Relaxed structures: F-43m BP(100) on R-3m AgScO2(01-12)

4 cells of BP(100) on 2 of AgScO2(01-12), with [01-1] along [2-1-10]; the film is strained by +0.9% and −0.1% in the plane and −0.2% along its normal. The learned potential PET-MAD placed the film on the substrate, for up to three pairs of terminations. DFT then relaxed up to 6 Å on each side of the interface, with the rest of the substrate held and the rest of the film rigid, and the same atoms of each slab alone.

The strained slab of F-43m BP(100) alone (40 B and 40 P atoms), relaxed in r2SCAN+rVV10:
80
Lattice="6.3988 0 0 0 6.4604 0 0 0 34.56" pbc="T T F"
B 0.005 2.72 6.824
B 3.205 5.95 6.825
P 1.757 2.719 7.006
P 4.653 2.72 7.007
P 4.956 5.95 7.005
P 1.453 5.95 7.007
B 1.604 1.105 8.239
B 4.803 1.104 8.238
B 1.603 4.334 8.238
B 4.803 4.335 8.239
P 0.004 1.1 9.368
P 3.204 1.109 9.368
P 0.004 4.339 9.368
P 3.203 4.33 9.368
B 0.004 2.719 10.494
B 3.203 2.72 10.499
B 0.004 5.95 10.5
B 3.203 5.95 10.494
P 1.603 2.72 11.631
P 4.803 2.72 11.631
P 1.604 5.95 11.631
P 4.803 5.95 11.631
B 1.603 1.105 12.76
B 4.802 1.105 12.76
B 1.603 4.335 12.76
B 4.802 4.335 12.76
P 0.003 1.105 13.893
P 3.203 1.105 13.893
P 0.003 4.335 13.893
P 3.203 4.335 13.893
B 0.003 2.72 15.019
B 3.203 2.72 15.019
B 0.003 5.95 15.019
B 3.203 5.95 15.019
P 1.603 2.72 16.152
P 4.802 2.72 16.152
P 1.603 5.95 16.152
P 4.802 5.95 16.152
B 1.603 1.105 17.278
B 4.802 1.105 17.278
B 1.603 4.335 17.278
B 4.802 4.335 17.278
P 0.003 1.105 18.412
P 3.203 1.105 18.412
P 0.003 4.335 18.412
P 3.203 4.335 18.412
B 0.003 2.72 19.537
B 3.203 2.72 19.537
B 0.003 5.95 19.537
B 3.203 5.95 19.537
P 1.603 2.72 20.671
P 4.802 2.72 20.671
P 1.603 5.95 20.671
P 4.802 5.95 20.671
B 1.603 1.105 21.796
B 4.802 1.105 21.796
B 1.603 4.335 21.796
B 4.802 4.335 21.796
P 0.003 1.105 22.93
P 3.203 1.105 22.93
P 0.003 4.335 22.93
P 3.203 4.335 22.93
B 0.004 2.72 24.052
B 3.203 2.72 24.054
B 0.004 5.95 24.054
B 3.204 5.951 24.052
P 1.599 2.72 25.18
P 4.808 2.72 25.178
P 1.609 5.95 25.178
P 4.799 5.951 25.18
B 1.603 1.105 26.317
B 4.805 1.107 26.317
B 1.606 4.337 26.317
B 4.802 4.335 26.317
P 3.204 0.967 27.516
P 0.003 1.235 27.518
P 0.004 4.197 27.516
P 3.202 4.465 27.518
B 3.198 2.716 27.785
B 6.397 5.946 27.785
